Relaxed structures: Hg0.6875Zn0.3125Te/Hg0.5625Mg0.4375Te on CdTe(001)

Each layer is strained to the substrate's lattice, and an alloy is one quasirandom cell.

A superlattice of the two layers (Hg31Mg11Te48Zn6), relaxed in r2SCAN:
96
Lattice="9.232 0 0 0 9.232 0 0 0 38.0047" pbc="T T T"
Hg 4.619 4.627 0.646
Hg 0.003 0.001 0.729
Hg 0.001 4.626 0.674
Zn 4.622 9.229 0.716
Te 2.432 0.007 2.236
Te 6.806 0.015 2.234
Te 2.316 4.612 2.275
Te 6.92 4.606 2.274
Hg 2.362 2.3 3.901
Hg 6.869 2.301 3.91
Hg 2.365 6.934 3.879
Hg 6.875 6.936 3.857
Te 9.222 6.933 5.422
Te 0 2.301 5.472
Te 4.615 2.423 5.617
Te 4.637 6.817 5.567
Zn 4.643 4.644 7.098
Hg 9.193 4.636 7.078
Hg 4.647 9.22 7.078
Hg 9.189 9.214 7.071
Te 2.417 4.724 8.562
Te 2.3 9.12 8.638
Te 6.923 0.002 8.742
Te 6.806 4.616 8.664
Hg 2.36 2.328 10.084
Zn 6.887 2.326 10.092
Zn 2.347 6.905 10.075
Zn 6.887 6.907 10.083
Te 0.002 6.897 11.397
Te 9.127 2.33 11.499
Te 4.617 7.022 11.529
Te 4.732 2.212 11.636
Hg 4.633 4.654 13.1
Hg 9.208 4.651 13.099
Zn 4.641 9.202 13.081
Hg 9.217 9.196 13.057
Te 2.414 9.227 14.555
Te 6.822 9.208 14.605
Te 2.302 4.613 14.688
Te 6.924 4.627 14.742
Hg 2.332 2.259 16.261
Hg 6.893 2.256 16.282
Hg 2.332 6.965 16.258
Hg 6.891 6.966 16.314
Te 0.003 2.279 17.873
Te 4.606 2.306 17.945
Te 0.009 6.958 17.879
Te 4.596 6.904 17.955
Hg 0.003 0.005 19.545
Mg 4.616 4.602 19.525
Hg 9.225 4.618 19.477
Hg 4.61 9.221 19.568
Te 6.895 4.612 21.121
Te 2.327 4.664 21.102
Te 2.298 9.221 21.194
Te 6.931 9.225 21.197
Mg 6.933 2.319 22.698
Hg 2.312 2.351 22.745
Mg 2.299 6.915 22.745
Mg 6.927 6.902 22.714
Te 4.67 2.347 24.324
Te 9.189 2.351 24.326
Te 4.62 6.87 24.277
Te 9.222 6.869 24.286
Mg 4.628 4.622 25.923
Mg 9.219 4.621 25.93
Hg 4.633 9.215 25.888
Hg 9.221 9.22 25.889
Te 2.309 4.611 27.449
Te 6.922 4.664 27.49
Te 2.31 9.228 27.508
Te 6.926 9.206 27.553
Hg 2.309 2.319 29.118
Hg 6.918 2.333 29.117
Hg 2.311 6.904 29.118
Mg 6.916 6.909 29.122
Te 9.23 2.33 30.749
Te 4.649 6.871 30.723
Te 9.201 6.907 30.711
Te 4.613 2.338 30.759
Hg 4.623 9.211 32.318
Hg 9.225 9.223 32.329
Mg 4.614 4.619 32.355
Hg 9.215 4.63 32.402
Te 2.311 9.192 33.938
Te 6.854 4.623 34.011
Te 2.354 4.655 33.975
Te 6.922 9.228 33.98
Hg 2.354 2.291 35.546
Mg 6.899 2.295 35.53
Mg 2.335 6.939 35.568
Mg 6.893 6.941 35.554
Te 9.211 2.3 37.077
Te 9.229 6.942 37.058
Te 4.656 2.179 37.188
Te 4.617 7.065 37.165
